Relaxed structures: Pnnm PtGe2(010) on C2/m Al2O3(100)

1 cell of PtGe2(010) on 1 of Al2O3(100), with [001] along [010]; the film is strained by −1.2% and −2.6% in the plane and +1.6% along its normal. The learned potential PET-MAD placed the film on the substrate, for up to three pairs of terminations. DFT then relaxed up to 6 Å on each side of the interface, with the rest of the substrate held and the rest of the film rigid, and the same atoms of each slab alone.

The interface (16 Al, 8 Ge, 24 O and 4 Pt atoms), relaxed in r2SCAN+rVV10:
52
Lattice="2.9028 0 0 0 5.6097 0 0 0 48" pbc="T T F"
O 1.452 1.139 6.901
O 1.451 4.311 6.926
Al 0 5.534 7.159
Al 1.452 2.719 7.739
O 0.001 2.703 8.755
O 0.001 5.559 8.978
Al 1.452 5.522 9.945
Al 0.001 2.798 10.636
O 1.452 3.965 10.729
O 1.452 1.454 10.834
O 0 2.636 12.582
O 0 0.106 12.71
Al 1.451 1.284 12.752
Al 0 4.162 13.52
O 1.451 4.113 14.502
O 1.451 1.406 14.611
Al 0 1.357 15.593
Al 1.451 4.235 16.361
O 0 5.413 16.402
O 0 2.883 16.531
O 1.451 4.061 18.284
O 1.451 1.531 18.412
Al 0 2.709 18.454
Al 1.451 5.587 19.222
O 0 5.538 20.204
O 0 2.831 20.313
Al 1.451 2.782 21.294
Al 0 0.05 22.062
O 1.451 1.228 22.104
O 1.451 4.308 22.232
O 0.002 5.489 23.992
O 0.002 2.952 24.132
Al 1.453 4.133 24.154
Al 0.002 1.4 24.952
O 1.454 1.349 25.94
O 1.454 4.269 26.012
Al 0.002 4.217 26.981
Al 1.454 1.507 27.82
O 0.003 2.672 27.8
O 0.003 0.114 27.965
Ge 0.005 5.468 30.08
Pt 1.457 1.687 30.677
Ge 0.005 3.491 31.541
Ge 1.458 0.777 33.066
Pt 0.007 4.496 33.83
Ge 1.458 2.623 34.675
Ge 0.008 5.428 36.141
Pt 1.458 1.683 36.992
Ge 0.007 3.586 37.781
Ge 1.46 0.78 39.358
Pt 0.005 4.453 40.06
Ge 1.456 2.605 41.089

The strained slab of Pnnm PtGe2(010) alone (8 Ge and 4 Pt atoms), relaxed in r2SCAN+rVV10:
12
Lattice="2.9028 0 0 0 5.6097 0 0 0 25.6" pbc="T T F"
Ge 0.012 5.5 7.249
Pt 1.464 1.711 8.181
Ge 0.012 3.63 8.883
Ge 1.464 0.828 10.443
Pt 0.012 4.557 11.223
Ge 1.463 2.695 12.058
Ge 0.011 5.504 13.536
Pt 1.462 1.758 14.387
Ge 0.01 3.661 15.176
Ge 1.464 0.856 16.754
Pt 0.009 4.528 17.456
Ge 1.459 2.68 18.484
